Relaxed structures from a DFT study of interstitial H in amorphous InGaZnO4 of low density (4.75 g/cm³)

They can include metastable forms and reference structures, such as a clean host or a free molecule. Learned potentials proposed many of the starting structures, and made any amorphous part.

A periodic cell (24 Ga, 1 H, 24 In, 96 O and 24 Zn atoms, charge -1), relaxed in r2SCAN:
169
Lattice="13.6523 0 0 0 13.6523 0 0 0 13.6523" pbc="T T T"
Zn 3.124 5.261 0.018
Zn 7.848 5.093 0.187
In 10.957 9.656 0.181
O 6.21 0.504 0.311
In 12.817 12.84 0.268
O 9.731 5.101 0.622
O 11.415 7.745 0.639
O 12.64 10.768 0.616
In 1.991 2.033 0.84
O 8.799 9.58 0.786
O 1.681 6.23 0.858
H 3.017 3.968 1.148
O 7.512 6.973 1.083
Zn 9.447 13.475 1.073
O 6.699 3.916 1.183
In 5.335 7.69 1.19
Ga 0.283 5.076 1.26
Ga 7.437 10.775 1.287
O 4.215 1.954 1.515
O 3.484 8.695 1.468
O 11.313 13.605 1.51
O 0.46 3.284 1.634
Zn 5.005 0.12 1.775
Ga 1.994 7.673 1.938
O 0.442 8.614 1.95
O 8.36 12.067 2.133
O 3.763 12.386 2.105
Ga 13.628 10.42 2.248
O 6.103 9.914 2.251
Ga 9.883 4.98 2.424
O 13.645 12.385 2.394
O 8.982 1.01 2.589
In 12.259 7.703 2.614
In 3.984 10.387 2.556
Zn 8.373 7.194 2.749
O 1.854 1.314 2.846
Zn 10.704 1.73 2.785
O 13.265 5.875 2.781
Ga 6.553 4.326 2.933
O 1.806 10.691 3.029
In 1.944 12.933 2.985
In 3.523 3.186 3.146
O 10.748 3.603 3.136
O 10.367 6.69 3.059
O 6.212 0.271 3.322
O 5.548 7.477 3.263
O 12.171 9.805 3.308
Zn 12.075 13.066 3.305
O 8.133 5.235 3.366
Ga 7.951 13.369 3.365
O 4.84 4.852 3.459
O 2.457 6.833 3.56
In 0.303 2.531 3.695
O 12.229 1.309 3.924
Zn 6.686 9.029 3.861
O 1.925 3.879 4.139
Ga 4.212 6.535 4.102
O 6.935 3.123 4.323
O 8.379 8.128 4.371
Ga 5.98 1.575 4.535
In 0.866 5.656 4.489
O 4.186 1.982 4.736
O 3.811 10.048 4.706
Ga 2.092 10.691 4.885
Zn 11.277 3.902 4.956
O 13.196 4.046 5.072
In 10.229 7.117 5.148
O 12.275 7.525 5.098
O 2.121 12.559 5.081
O 11.457 12.571 5.126
O 8.209 12.872 5.108
Zn 12.544 9.611 5.151
In 7.96 4.599 5.54
O 6.375 9.486 5.702
O 9.986 5.104 5.812
O 4.12 7.215 5.817
O 0.796 9.879 5.774
Ga 9.785 12.266 5.822
O 0.346 1.197 5.98
Ga 4.625 9.028 6.045
In 11.928 0.738 6.176
Zn 7.507 7.851 6.221
O 5.978 0.936 6.272
O 0.98 6.31 6.441
O 11.419 2.695 6.529
Ga 1.554 13.557 6.535
Ga 4.276 1.747 6.583
O 6.922 6.044 6.618
Zn 13.507 3.115 6.716
O 9.476 10.779 6.796
O 9.402 7.887 6.854
O 9.781 0.14 7.021
In 7.642 0.128 7.133
O 12.179 9.5 7.066
O 8.25 3.336 7.173
In 13.035 7.467 7.154
Zn 7.613 10.25 7.186
O 2.865 0.952 7.383
O 5.021 3.187 7.421
In 2.59 7.337 7.436
Zn 10.116 3.623 7.63
O 3.845 9.075 7.701
In 0.472 10.325 7.835
O 0.924 12.383 7.796
O 6.969 11.97 7.859
Ga 6.728 3.04 8.152
O 6.915 8.645 8.169
O 0.936 8.364 8.285
In 10.9 10.566 8.376
O 12.236 0.685 8.544
O 0.534 3.081 8.453
O 11.587 6.618 8.465
Ga 9.933 7.468 8.502
O 2.892 5.704 8.637
Zn 4.22 4.384 8.723
In 6.752 6.516 8.669
Zn 10.348 0.197 8.861
O 7.258 1.419 8.854
Zn 1.962 1.736 8.964
O 11.148 3.776 9.223
Zn 1.365 4.716 9.159
Zn 5.161 9.016 9.183
O 6.245 4.454 9.323
O 12.768 10.986 9.312
O 8.745 6.355 9.389
Zn 12.558 2.444 9.535
O 10.119 8.99 9.511
O 9.982 12.019 9.561
In 13.364 12.899 9.626
O 3.031 3.164 9.747
In 6.66 11.745 9.825
Ga 11.738 5.378 9.868
O 5.402 7.232 10.065
O 1.222 0.471 10.268
O 13.515 5.298 10.317
O 5.077 10.525 10.385
O 9.962 0.934 10.576
In 8.008 1.333 10.834
Ga 9.334 9.645 11.021
O 7.744 10.448 11.024
O 6.72 13.343 11.123
Zn 6.417 4.17 11.23
Ga 9 6.322 11.206
O 13.404 2.65 11.385
O 10.747 5.833 11.392
Ga 3.14 3.289 11.548
In 10.422 12.676 11.518
O 12.468 13.08 11.784
Ga 0.789 1.184 11.902
Ga 0.171 4.403 11.915
Zn 5.507 6.88 11.881
O 7.459 5.7 12.003
O 9.075 8.022 12.019
Zn 5.992 10.112 12.007
O 7.316 2.718 12.124
O 1.995 4.614 12.142
O 10.493 10.595 12.085
O 4.782 3.696 12.218
O 2.496 1.853 12.465
Ga 7.056 12.966 12.892
O 8.907 13.214 12.931
O 6.216 8.504 13.002
Zn 11.22 6.035 13.333
O 12.916 5.079 13.359
O 4.686 6.3 13.47
Ga 7.991 8.229 13.475
O 6.459 11.35 13.488
O 0.689 0.521 13.626
In 5.75 2.486 13.649

A periodic cell (24 Ga, 1 H, 24 In, 96 O and 24 Zn atoms, charge -1), relaxed in HSE06:
169
Lattice="13.6523 0 0 0 13.6523 0 0 0 13.6523" pbc="T T T"
In 5.755 2.491 0.004
Zn 7.859 5.101 0.192
In 10.959 9.66 0.159
O 6.175 0.509 0.293
In 12.817 12.849 0.268
O 9.74 5.106 0.634
O 11.416 7.762 0.629
O 12.615 10.786 0.624
In 1.986 2.047 0.843
O 8.799 9.586 0.786
O 1.678 6.235 0.854
H 2.977 3.934 1.116
O 7.509 6.984 1.076
Zn 9.455 13.468 1.094
O 6.712 3.91 1.184
In 5.325 7.698 1.179
Ga 0.283 5.086 1.26
Ga 7.439 10.78 1.293
O 4.227 1.977 1.537
O 3.486 8.711 1.47
O 11.327 13.623 1.506
O 0.44 3.291 1.618
Zn 5.002 0.133 1.792
Ga 1.994 7.685 1.924
O 0.444 8.623 1.919
O 8.355 12.068 2.144
O 3.755 12.392 2.123
Ga 13.627 10.421 2.24
O 6.099 9.94 2.261
Ga 9.896 4.984 2.433
O -0.001 12.379 2.395
O 9.008 0.992 2.623
In 12.262 7.713 2.592
In 3.981 10.397 2.558
Zn 8.381 7.183 2.743
O 1.839 1.312 2.83
Zn 10.728 1.742 2.763
O 13.279 5.9 2.781
Ga 6.562 4.327 2.931
O 1.804 10.693 3.03
In 1.938 12.936 2.988
O 10.768 3.609 3.132
O 10.38 6.696 3.056
In 3.54 3.188 3.155
O 5.54 7.485 3.238
O 6.233 0.292 3.325
O 12.194 9.783 3.312
Zn 12.089 13.081 3.307
O 4.846 4.856 3.443
O 8.144 5.228 3.36
Ga 7.961 13.362 3.385
O 2.459 6.83 3.535
In 0.299 2.551 3.652
O 12.255 1.319 3.921
Zn 6.681 9.032 3.863
O 1.924 3.885 4.091
Ga 4.211 6.541 4.08
O 6.932 3.142 4.335
O 8.372 8.118 4.365
Ga 5.99 1.587 4.54
In 0.879 5.652 4.478
O 4.199 1.992 4.743
O 3.809 10.055 4.702
Ga 2.093 10.698 4.881
Zn 11.301 3.904 4.958
O 13.225 4.03 5.067
In 10.222 7.118 5.142
O 12.251 7.532 5.129
O 2.116 12.561 5.077
O 11.436 12.601 5.133
O 8.205 12.853 5.123
Zn 12.571 9.59 5.16
In 7.967 4.604 5.546
O 6.368 9.476 5.705
O 9.986 5.105 5.779
O 4.11 7.218 5.791
O 0.807 9.898 5.788
Ga 9.78 12.272 5.85
O 0.336 1.154 6.025
Ga 4.617 9.025 6.036
In 11.929 0.736 6.173
Zn 7.5 7.845 6.221
O 5.984 0.928 6.265
O 0.974 6.344 6.403
O 11.428 2.683 6.524
Ga 4.285 1.73 6.585
O 6.926 6.034 6.623
Ga 1.562 13.53 6.554
Zn 13.533 3.072 6.704
O 9.399 7.872 6.849
O 9.487 10.792 6.834
O 9.752 0.144 7.04
In 7.625 0.11 7.143
O 12.197 9.505 7.087
O 8.252 3.357 7.182
In 13.031 7.471 7.159
Zn 7.612 10.252 7.203
O 2.875 0.937 7.383
O 5.025 3.169 7.42
In 2.585 7.324 7.418
Zn 10.124 3.599 7.631
O 3.834 9.051 7.688
O 0.959 12.355 7.821
In 0.489 10.311 7.851
O 6.956 11.969 7.886
Ga 6.729 3.045 8.147
O 6.903 8.634 8.164
O 0.942 8.35 8.275
In 10.928 10.556 8.398
O 0.548 3.075 8.454
O 11.585 6.629 8.472
Ga 9.93 7.477 8.498
O 12.242 0.669 8.562
O 2.882 5.684 8.595
Zn 4.216 4.367 8.718
In 6.756 6.516 8.667
O 7.25 1.422 8.843
Zn 10.359 0.181 8.871
Zn 1.975 1.724 8.973
O 11.157 3.781 9.222
Zn 1.364 4.711 9.171
Zn 5.139 8.998 9.183
O 6.245 4.452 9.319
O 12.799 10.978 9.323
O 8.738 6.372 9.389
Zn 12.571 2.445 9.535
O 10.108 8.994 9.511
O 10.039 12.009 9.579
In 13.371 12.886 9.633
O 3.048 3.147 9.759
In 6.593 11.749 9.835
Ga 11.732 5.385 9.869
O 5.4 7.213 10.055
O 1.211 0.463 10.281
O 13.506 5.293 10.321
O 5.045 10.511 10.394
O 9.924 0.916 10.581
In 7.983 1.325 10.815
Ga 9.307 9.657 11.009
O 7.716 10.45 10.985
O 6.715 13.336 11.125
Zn 6.421 4.159 11.228
Ga 8.991 6.335 11.202
O 13.411 2.65 11.396
O 10.735 5.843 11.385
In 10.411 12.682 11.531
Ga 3.149 3.277 11.555
O 12.447 13.067 11.805
Ga 0.793 1.185 11.909
Ga 0.172 4.402 11.915
Zn 5.517 6.895 11.881
O 7.463 5.692 12
O 9.046 8.033 12.008
Zn 5.984 10.127 12.017
O 7.305 2.696 12.111
O 1.998 4.612 12.11
O 10.456 10.596 12.089
O 4.785 3.687 12.229
O 2.491 1.856 12.478
Ga 7.056 12.979 12.898
O 6.213 8.514 13.009
O 8.904 13.206 12.95
Zn 11.222 6.035 13.325
O 12.926 5.087 13.356
O 4.672 6.322 13.464
Ga 7.988 8.242 13.479
O 6.475 11.358 13.489
O 0.687 0.525 13.629
Zn 3.108 5.282 13.636

A periodic cell (24 Ga, 24 In, 96 O and 24 Zn atoms), relaxed in r2SCAN:
168
Lattice="13.6523 0 0 0 13.6523 0 0 0 13.6523" pbc="T T T"
Zn 7.851 5.098 0.177
In 10.956 9.624 0.156
O 6.048 0.56 0.286
In 12.78 12.754 0.252
O 9.727 5.065 0.617
O 11.399 7.709 0.62
O 12.662 10.692 0.594
O 8.811 9.604 0.802
In 1.964 1.833 0.86
O 1.858 6.133 0.909
O 7.53 6.98 1.07
Zn 9.425 13.483 1.052
O 6.671 3.95 1.178
Ga 0.38 5.059 1.248
In 5.364 7.715 1.187
Ga 7.424 10.782 1.283
O 4.064 2.163 1.486
O 3.499 8.681 1.48
O 11.287 13.527 1.493
O 0.756 3.322 1.682
Zn 4.936 0.176 1.795
O 0.463 8.55 1.883
Ga 2.029 7.644 1.971
O 8.312 12.102 2.114
O 3.73 12.412 2.123
O 6.099 9.883 2.239
Ga 13.642 10.353 2.23
Ga 9.865 4.947 2.421
O 13.625 12.319 2.39
O 8.966 1.032 2.562
In 12.27 7.648 2.575
In 3.99 10.396 2.551
O 13.327 5.849 2.749
Zn 8.391 7.175 2.743
Zn 10.689 1.709 2.809
O 1.847 1.246 2.907
Ga 6.511 4.336 2.933
O 1.808 10.633 3.037
In 1.896 12.862 3.038
O 10.757 3.585 3.126
O 10.383 6.649 3.056
O 6.192 0.345 3.286
In 3.471 3.127 3.289
O 5.557 7.422 3.256
O 12.206 9.72 3.3
Zn 12.057 13.032 3.286
Ga 7.926 13.402 3.349
O 4.771 4.822 3.426
O 8.117 5.217 3.353
O 2.434 6.828 3.606
In 0.324 2.492 3.769
O 12.242 1.285 3.886
Zn 6.688 8.989 3.854
Ga 4.199 6.517 4.11
O 6.878 3.146 4.338
O 1.912 3.854 4.284
O 8.4 8.115 4.358
In 0.831 5.657 4.532
Ga 5.976 1.574 4.581
O 3.829 10.018 4.693
O 4.165 1.896 4.792
Ga 2.104 10.621 4.902
Zn 11.251 3.882 4.953
O 13.164 4.038 5.072
In 10.254 7.092 5.145
O 12.317 7.446 5.111
Zn 12.575 9.533 5.145
O 2.103 12.491 5.112
O 11.437 12.572 5.107
O 8.192 12.908 5.09
In 7.945 4.602 5.536
O 6.383 9.473 5.688
O 9.973 5.086 5.813
O 4.125 7.19 5.827
O 0.817 9.797 5.789
Ga 9.762 12.27 5.796
O 0.347 1.187 5.956
Ga 4.64 9.002 6.043
In 11.924 0.715 6.178
Zn 7.538 7.863 6.213
O 5.98 0.913 6.301
O 11.407 2.671 6.52
O 0.982 6.255 6.502
Ga 1.535 13.527 6.539
Ga 4.271 1.689 6.643
O 6.924 6.059 6.6
Zn 13.476 3.118 6.726
O 9.427 7.885 6.84
O 9.462 10.787 6.778
O 9.781 0.132 7.014
O 12.175 9.469 7.056
In 7.656 0.135 7.157
O 8.228 3.32 7.158
In 13.039 7.439 7.186
Zn 7.603 10.262 7.189
O 2.843 0.9 7.411
O 5.004 3.156 7.438
In 2.597 7.322 7.459
Zn 10.093 3.602 7.616
O 3.848 9.065 7.693
In 0.461 10.295 7.839
O 0.871 12.361 7.785
O 6.967 11.979 7.869
Ga 6.719 3.034 8.16
O 6.93 8.656 8.161
O 0.939 8.343 8.312
In 10.89 10.563 8.349
O 12.221 0.67 8.531
O 0.513 3.066 8.458
O 11.571 6.614 8.481
Ga 9.926 7.48 8.499
In 6.751 6.521 8.644
Zn 4.199 4.361 8.73
O 2.883 5.694 8.684
Zn 10.331 0.19 8.859
O 7.263 1.423 8.873
Zn 1.93 1.706 8.971
Zn 1.331 4.714 9.129
O 11.123 3.759 9.21
Zn 5.171 9.036 9.169
O 6.232 4.463 9.312
O 12.75 10.95 9.312
O 8.741 6.365 9.389
Zn 12.524 2.422 9.523
O 10.1 9.006 9.503
O 9.988 12.015 9.563
In 13.329 12.867 9.615
O 3.031 3.109 9.746
In 6.63 11.784 9.833
Ga 11.704 5.36 9.862
O 5.399 7.245 10.027
O 1.178 0.446 10.269
O 13.483 5.274 10.314
O 5.072 10.53 10.387
O 9.941 0.942 10.57
In 7.99 1.341 10.864
Ga 9.323 9.686 11.005
O 7.742 10.506 11.036
O 6.652 13.381 11.136
Zn 6.381 4.203 11.216
Ga 9.008 6.344 11.203
O 13.348 2.621 11.394
O 10.738 5.804 11.406
Ga 3.114 3.237 11.54
In 10.378 12.699 11.525
Zn 5.668 6.971 11.838
O 12.44 13.087 11.783
Ga 0.711 1.138 11.898
Ga 0.119 4.364 11.897
O 7.455 5.726 11.994
O 9.088 8.049 12.008
Zn 5.994 10.159 12.014
O 7.273 2.754 12.119
O 1.959 4.601 12.08
O 10.467 10.627 12.103
O 4.722 3.751 12.216
O 2.42 1.843 12.475
Ga 6.974 13.019 12.912
O 8.827 13.299 12.914
O 6.264 8.557 13.011
Zn 3.057 5.696 13.16
Zn 11.225 5.985 13.341
O 12.957 5.055 13.389
O 4.734 6.384 13.382
Ga 8.031 8.251 13.485
O 6.42 11.391 13.513
O 0.647 0.443 13.617
In 5.712 2.558 13.631

A periodic cell (24 Ga, 1 H, 24 In, 96 O and 24 Zn atoms, charge +1), relaxed in r2SCAN:
169
Lattice="13.6523 0 0 0 13.6523 0 0 0 13.6523" pbc="T T T"
Zn 7.853 5.088 0.164
In 10.973 9.597 0.178
O 6.129 0.534 0.275
In 12.752 12.84 0.288
O 9.74 5.098 0.601
O 1.771 6.508 0.573
O 11.64 7.714 0.631
O 12.646 10.752 0.632
H 0.258 8.433 0.747
In 2.058 1.851 0.783
O 8.859 9.57 0.831
O 6.683 3.922 1.147
O 7.544 6.97 1.071
Zn 9.433 13.503 1.109
Ga 0.622 5.174 1.175
In 5.411 7.722 1.18
Ga 7.489 10.787 1.303
O 4.121 2.053 1.474
O 1.797 3.793 1.473
O 3.589 8.781 1.456
O 0.552 8.649 1.647
O 11.305 13.638 1.565
Zn 4.968 0.176 1.76
Ga 2.185 7.694 1.891
O 3.702 12.45 2.113
O 8.385 12.078 2.169
O 6.146 9.928 2.268
Ga 13.624 10.483 2.252
Ga 9.825 4.93 2.404
O 13.601 12.399 2.441
O 8.966 1.031 2.627
In 4.054 10.467 2.566
O 13.476 5.888 2.686
In 12.231 7.569 2.688
O 1.669 1.331 2.843
Zn 10.709 1.72 2.8
Zn 8.325 7.152 2.779
Ga 6.479 4.314 2.895
O 1.768 10.629 3.007
In 1.896 12.941 3.024
In 3.328 3.249 3.115
O 10.768 3.593 3.09
O 10.353 6.627 3.054
O 5.59 7.446 3.25
O 6.181 0.285 3.283
O 4.737 4.846 3.348
O 8.089 5.196 3.332
O 12.331 9.636 3.295
Zn 12.042 13.096 3.373
Ga 7.924 13.385 3.381
O 2.461 6.787 3.471
Zn 6.712 9.026 3.874
O 12.191 1.319 4.029
Ga 4.223 6.53 4.074
In 0.397 2.308 4.256
O 6.832 3.142 4.304
O 1.89 3.795 4.43
O 8.393 8.099 4.386
Ga 5.887 1.585 4.49
In 0.843 5.603 4.524
O 4.085 1.965 4.665
O 3.816 10.047 4.674
Zn 11.191 3.828 4.935
Ga 2.085 10.64 4.869
O 12.276 7.431 5.054
O 2.095 12.509 5.081
O 8.158 12.862 5.118
O 13.099 4.077 5.167
In 10.209 7.053 5.163
Zn 12.589 9.52 5.169
O 11.424 12.551 5.163
In 7.887 4.581 5.524
O 6.369 9.476 5.7
O 9.922 5.051 5.796
O 4.079 7.216 5.773
O 0.825 9.809 5.79
Ga 9.736 12.255 5.83
O 0.32 1.108 6.048
Ga 4.62 9.016 6.028
O 5.904 0.945 6.226
Zn 7.52 7.856 6.244
In 11.867 0.707 6.275
O 0.984 6.312 6.438
Ga 4.205 1.766 6.528
O 11.34 2.682 6.564
O 6.901 6.051 6.61
Ga 1.563 13.474 6.572
O 9.463 10.754 6.793
Zn 13.229 3.347 6.923
O 9.422 7.858 6.865
O 9.725 0.126 7.03
In 7.567 0.14 7.1
O 12.18 9.428 7.058
O 8.182 3.313 7.153
In 13.031 7.418 7.183
Zn 7.592 10.256 7.189
O 2.83 0.939 7.366
O 4.963 3.2 7.368
In 2.594 7.327 7.452
Zn 10.018 3.62 7.653
O 3.852 9.055 7.688
O 0.918 12.315 7.817
In 0.476 10.264 7.856
O 6.963 11.973 7.86
Ga 6.655 3.025 8.127
O 6.939 8.638 8.168
O 0.93 8.315 8.322
In 10.885 10.526 8.354
O 0.446 3.096 8.524
O 11.581 6.568 8.471
Ga 9.936 7.444 8.516
O 12.173 0.638 8.552
Zn 4.18 4.383 8.687
O 2.861 5.708 8.676
In 6.766 6.502 8.666
O 7.189 1.409 8.834
Zn 10.268 0.132 8.869
Zn 1.894 1.728 8.92
O 11.115 3.757 9.212
Zn 1.357 4.707 9.231
Zn 5.177 9.021 9.173
O 6.199 4.448 9.298
O 12.742 10.934 9.301
O 8.76 6.332 9.419
O 10.143 8.961 9.524
Zn 12.462 2.375 9.592
O 9.98 11.963 9.593
In 13.324 12.844 9.606
O 2.997 3.13 9.7
In 6.696 11.742 9.831
Ga 11.718 5.344 9.887
O 5.407 7.232 10.04
O 1.139 0.465 10.225
O 13.483 5.283 10.373
O 5.113 10.518 10.39
O 9.924 0.916 10.571
In 7.969 1.353 10.797
Ga 9.37 9.657 11.021
O 7.78 10.457 11.052
O 6.735 13.339 11.133
Zn 6.378 4.203 11.202
Ga 9.044 6.318 11.236
O 13.314 2.6 11.422
O 10.778 5.783 11.448
Ga 3.132 3.2 11.496
In 10.39 12.675 11.541
O 12.452 13.096 11.811
Ga 0.704 1.124 11.875
Ga 0.135 4.327 11.921
Zn 5.669 6.954 11.852
O 1.98 4.572 12.028
O 7.465 5.718 11.989
Zn 6.019 10.154 12.023
O 7.28 2.747 12.084
O 9.155 8.022 12.05
O 10.523 10.592 12.115
O 4.722 3.728 12.203
O 2.45 1.773 12.386
Ga 7.051 12.991 12.909
O 6.292 8.545 13.01
O 8.903 13.225 12.974
Zn 3.095 5.639 13.13
Zn 11.306 5.943 13.385
O 4.76 6.357 13.415
O 13.021 4.923 13.486
Ga 8.054 8.241 13.489
O 6.484 11.37 13.526
O 0.618 0.535 13.639
In 5.735 2.519 13.602

A periodic cell (24 Ga, 1 H, 24 In, 96 O and 24 Zn atoms, charge +1), relaxed in HSE06:
169
Lattice="13.6523 0 0 0 13.6523 0 0 0 13.6523" pbc="T T T"
Zn 7.859 5.086 0.167
In 10.976 9.601 0.166
O 6.099 0.534 0.263
In 12.756 12.843 0.286
O 9.744 5.101 0.611
O 1.749 6.513 0.58
O 11.636 7.729 0.635
O 12.629 10.762 0.634
H 0.267 8.443 0.731
In 2.046 1.853 0.802
O 8.862 9.57 0.836
O 6.684 3.912 1.147
O 7.535 6.974 1.062
Zn 9.441 13.494 1.122
Ga 0.612 5.176 1.188
In 5.401 7.725 1.161
Ga 7.493 10.788 1.307
O 4.106 2.062 1.482
O 1.758 3.779 1.494
O 3.59 8.786 1.462
O 0.563 8.666 1.623
O 11.32 13.645 1.555
Zn 4.964 0.183 1.776
Ga 2.181 7.703 1.887
O 3.703 12.442 2.127
Ga 13.623 10.479 2.242
O 8.381 12.078 2.176
O 6.144 9.949 2.275
Ga 9.835 4.931 2.41
O 13.606 12.387 2.442
O 8.99 1.014 2.65
In 4.055 10.467 2.569
O 13.481 5.914 2.697
In 12.219 7.575 2.689
O 1.661 1.306 2.844
Zn 10.731 1.732 2.776
Zn 8.321 7.134 2.775
Ga 6.489 4.306 2.895
O 1.766 10.628 3.009
In 1.895 12.926 3.019
In 3.342 3.251 3.117
O 10.784 3.6 3.084
O 10.355 6.629 3.054
O 5.582 7.45 3.219
O 6.202 0.307 3.282
O 4.748 4.84 3.346
O 8.096 5.185 3.324
O 12.348 9.622 3.29
O 2.47 6.769 3.446
Zn 12.053 13.105 3.372
Ga 7.935 13.38 3.394
Zn 6.705 9.029 3.874
O 12.205 1.322 4.026
Ga 4.229 6.531 4.053
In 0.41 2.29 4.253
O 6.84 3.154 4.316
O 1.897 3.779 4.414
O 8.381 8.088 4.379
Ga 5.902 1.594 4.496
In 0.863 5.582 4.512
O 4.105 1.977 4.668
O 3.812 10.053 4.671
Zn 11.217 3.835 4.931
Ga 2.085 10.648 4.865
O 12.235 7.455 5.07
O 2.092 12.514 5.074
O 8.159 12.85 5.128
O 13.128 4.057 5.165
In 10.189 7.057 5.159
Zn 12.602 9.516 5.173
O 11.409 12.576 5.174
In 7.896 4.581 5.532
O 4.073 7.219 5.747
O 6.36 9.468 5.702
O 9.921 5.053 5.76
O 0.825 9.838 5.797
Ga 9.734 12.262 5.857
O 0.32 1.1 6.047
Ga 4.613 9.013 6.021
O 5.913 0.938 6.222
Zn 7.507 7.85 6.244
In 11.869 0.708 6.27
O 0.97 6.358 6.389
Ga 4.214 1.753 6.526
O 11.351 2.673 6.56
O 6.905 6.038 6.614
Ga 1.567 13.467 6.573
O 9.472 10.772 6.832
Zn 13.247 3.309 6.919
O 9.413 7.844 6.863
O 9.702 0.132 7.046
In 7.554 0.12 7.109
O 12.192 9.439 7.073
O 8.185 3.333 7.166
In 13.024 7.431 7.176
Zn 7.591 10.258 7.21
O 2.835 0.932 7.359
O 4.966 3.179 7.375
In 2.583 7.317 7.43
Zn 10.028 3.595 7.658
O 3.838 9.033 7.674
O 0.937 12.308 7.821
In 0.489 10.261 7.862
O 6.947 11.973 7.886
Ga 6.658 3.026 8.125
O 6.923 8.627 8.16
O 0.931 8.311 8.301
In 10.911 10.521 8.377
O 0.461 3.084 8.528
O 11.585 6.585 8.476
Ga 9.935 7.455 8.514
O 12.185 0.629 8.552
O 2.848 5.688 8.625
Zn 4.18 4.37 8.686
In 6.771 6.501 8.662
O 7.187 1.409 8.825
Zn 10.284 0.12 8.876
Zn 1.916 1.718 8.934
O 11.13 3.766 9.212
Zn 5.153 9 9.173
O 6.202 4.445 9.293
Zn 1.362 4.697 9.251
O 12.775 10.935 9.305
O 8.756 6.351 9.419
O 10.133 8.969 9.525
Zn 12.479 2.382 9.598
O 10.042 11.959 9.61
In 13.335 12.841 9.603
O 3.003 3.13 9.722
In 6.614 11.75 9.838
Ga 11.717 5.356 9.888
O 5.409 7.211 10.029
O 1.138 0.455 10.241
O 13.477 5.274 10.382
O 5.075 10.501 10.4
O 9.893 0.9 10.573
In 7.951 1.338 10.783
Ga 9.343 9.671 11.012
O 7.751 10.462 11.001
O 6.722 13.334 11.137
Zn 6.39 4.185 11.197
Ga 9.037 6.332 11.23
O 13.326 2.597 11.438
O 10.769 5.799 11.441
Ga 3.139 3.205 11.516
In 10.384 12.681 11.552
Zn 5.693 6.967 11.846
O 12.431 13.085 11.831
Ga 0.72 1.125 11.887
Ga 0.135 4.325 11.93
O 1.98 4.582 12.014
O 7.47 5.71 11.985
O 9.126 8.033 12.039
Zn 6.018 10.164 12.029
O 7.279 2.722 12.074
O 10.48 10.592 12.127
O 4.737 3.708 12.206
O 2.444 1.792 12.411
Ga 7.049 13.002 12.914
O 6.296 8.552 13.014
O 8.898 13.226 12.983
Zn 3.058 5.706 13.091
Zn 11.306 5.949 13.381
O 4.73 6.394 13.39
O 13.022 4.924 13.491
Ga 8.055 8.248 13.496
O 6.504 11.375 13.524
O 0.632 0.521 13.64
In 5.741 2.516 13.602
